Relaxed crystal structures

HfZr2Cu (Cmcm), relaxed in r2SCAN:
{"group": "Cmcm", "cell": {"a": 3.232, "b": 10.642, "c": 9.366}, "sites": [["Hf", "4c", 0, 0.0723, 0.25], ["Zr", "8f", 0, 0.3683, 0.0441], ["Cu", "4c", 0, 0.7746, 0.25]]}

NaZr2AsTe2 (R-3m), relaxed in r2SCAN:
{"group": "R-3m", "cell": {"a": 4.026, "c": 32.412}, "sites": [["Na", "3a", 0, 0, 0], ["Zr", "6c", 0, 0, 0.1237], ["As", "3b", 0, 0, 0.5], ["Te", "6c", 0, 0, 0.2667]]}

HfZr2Ir3 (Immm), relaxed in r2SCAN:
{"group": "Immm", "cell": {"a": 3.233, "b": 4.433, "c": 15.149}, "sites": [["Hf", "2a", 0, 0, 0], ["Zr", "4j", 0.5, 0, 0.3252], ["Ir", "2c", 0.5, 0.5, 0], ["Ir", "4j", 0.5, 0, 0.1438]]}

HfZr2Ir3 (Cmcm), relaxed in r2SCAN:
{"group": "Cmcm", "cell": {"a": 9.484, "b": 10.186, "c": 4.483}, "sites": [["Hf", "4c", 0, 0.1424, 0.25], ["Zr", "8g", 0.3329, 0.143, 0.25], ["Ir", "4c", 0, 0.407, 0.25], ["Ir", "8g", 0.336, 0.408, 0.25]]}

NaZr2AsTe2 (P-3m1), relaxed in r2SCAN:
{"group": "P-3m1", "cell": {"a": 4.02, "c": 10.819}, "sites": [["As", "1a", 0, 0, 0], ["Zr", "2d", "1/3", "2/3", 0.1289], ["Te", "2d", "1/3", "2/3", 0.6997], ["Na", "1b", 0, 0, 0.5]]}

NaSc2AsTe2 (R-3m), no spin, relaxed in r2SCAN:
{"group": "R-3m", "cell": {"a": 4.067, "c": 32.39}, "sites": [["Na", "3a", 0, 0, 0], ["Sc", "6c", 0, 0, 0.1197], ["As", "3b", 0, 0, 0.5], ["Te", "6c", 0, 0, 0.267]]}

NaSc2AsTe2 (P-3m1), no spin, relaxed in r2SCAN:
{"group": "P-3m1", "cell": {"a": 4.072, "c": 10.754}, "sites": [["As", "1a", 0, 0, 0], ["Sc", "2d", "1/3", "2/3", 0.1417], ["Te", "2d", "1/3", "2/3", 0.6984], ["Na", "1b", 0, 0, 0.5]]}

HfZr2Zn (Cmcm), relaxed in r2SCAN:
{"group": "Cmcm", "cell": {"a": 3.267, "b": 10.834, "c": 9.426}, "sites": [["Hf", "4c", 0, 0.0551, 0.25], ["Zr", "8f", 0, 0.3674, 0.0315], ["Zn", "4c", 0, 0.7696, 0.25]]}
